Relaxed crystal structures

ScTi2B4N (R3m), relaxed in r2SCAN:
{"group": "R3m", "cell": {"a": 3.047, "c": 27.541}, "sites": [["Ti", "3a", 0, 0, 0], ["Sc", "3a", 0, 0, 0.1258], ["Ti", "3a", 0, 0, 0.8826], ["B", "3a", 0, 0, 0.3909], ["B", "3a", 0, 0, 0.7257], ["B", "3a", 0, 0, 0.2744], ["B", "3a", 0, 0, 0.6096], ["N", "3a", 0, 0, 0.5051]]}

ScTi3B6 (Amm2), relaxed in r2SCAN:
{"group": "Amm2", "cell": {"a": 3.065, "b": 3.328, "c": 19.17}, "sites": [["Sc", "2b", 0.5, 0, 0.5695], ["Ti", "2a", 0, 0, 0.4295], ["Ti", "2a", 0, 0, 0.7056], ["Ti", "2b", 0.5, 0, 0.2976], ["B", "2a", 0, 0, 0.0215], ["B", "2a", 0, 0, 0.1188], ["B", "2b", 0.5, 0, 0.1676], ["B", "2b", 0.5, 0, 0.9755], ["B", "2b", 0.5, 0, 0.8842], ["B", "2a", 0, 0, 0.8359]]}

Ti3VB6 (Amm2), relaxed in r2SCAN:
{"group": "Amm2", "cell": {"a": 3.012, "b": 3.185, "c": 18.752}, "sites": [["Ti", "2b", 0.5, 0, 0.5705], ["Ti", "2a", 0, 0, 0.4303], ["V", "2a", 0, 0, 0.7033], ["Ti", "2b", 0.5, 0, 0.2935], ["B", "2a", 0, 0, 0.0238], ["B", "2a", 0, 0, 0.1176], ["B", "2b", 0.5, 0, 0.1671], ["B", "2b", 0.5, 0, 0.9768], ["B", "2b", 0.5, 0, 0.8834], ["B", "2a", 0, 0, 0.8342]]}

Ti3BeB5 (Amm2), relaxed in r2SCAN:
{"group": "Amm2", "cell": {"a": 3.209, "b": 3.084, "c": 16.143}, "sites": [["Ti", "2a", 0, 0, 0], ["Ti", "2a", 0, 0, 0.3367], ["Ti", "2a", 0, 0, 0.6723], ["Be", "2b", 0.5, 0, 0.1137], ["B", "2b", 0.5, 0, 0.2296], ["B", "2b", 0.5, 0, 0.4461], ["B", "2b", 0.5, 0, 0.5528], ["B", "2b", 0.5, 0, 0.7825], ["B", "2b", 0.5, 0, 0.8913]]}

Ti2BeB3 (P6/mmm), relaxed in r2SCAN:
{"group": "P6/mmm", "cell": {"a": 6.273, "c": 3.196}, "sites": [["Ti", "1a", 0, 0, 0], ["Ti", "3f", 0.5, 0, 0], ["Be", "2d", "1/3", "2/3", 0.5], ["B", "6m", 0.1606, 0.3212, 0.5]]}

Ti3BeB5 (Pmma), relaxed in r2SCAN:
{"group": "Pmma", "cell": {"a": 9.28, "b": 3.207, "c": 5.364}, "sites": [["Ti", "2e", 0.25, 0, 0.7498], ["Ti", "4i", 0.5812, 0, 0.745], ["Be", "2f", 0.25, 0.5, 0.0856], ["B", "2f", 0.25, 0.5, 0.4322], ["B", "4j", 0.4223, 0.5, 0.9127], ["B", "4j", 0.4176, 0.5, 0.5868]]}

Ti3BeB5 (Cmcm), relaxed in r2SCAN:
{"group": "Cmcm", "cell": {"a": 3.234, "b": 33.813, "c": 3.01}, "sites": [["Ti", "4c", 0, 0.4609, 0.25], ["Ti", "4c", 0, 0.6162, 0.25], ["Ti", "4c", 0, 0.31, 0.25], ["Be", "4c", 0, 0.2303, 0.25], ["B", "4c", 0, 0.0129, 0.25], ["B", "4c", 0, 0.0644, 0.25], ["B", "4c", 0, 0.9097, 0.25], ["B", "4c", 0, 0.8578, 0.25], ["B", "4c", 0, 0.1696, 0.25]]}

Ti3BeB5 (Pmma), relaxed in r2SCAN:
{"group": "Pmma", "cell": {"a": 3.051, "b": 3.223, "c": 16.35}, "sites": [["Ti", "2f", 0.25, 0.5, 0.9197], ["Ti", "2f", 0.25, 0.5, 0.2405], ["Ti", "2f", 0.25, 0.5, 0.5999], ["Be", "2e", 0.25, 0, 0.4627], ["B", "2e", 0.25, 0, 0.0266], ["B", "2e", 0.25, 0, 0.1335], ["B", "2e", 0.25, 0, 0.8133], ["B", "2e", 0.25, 0, 0.7057], ["B", "2e", 0.25, 0, 0.3475]]}
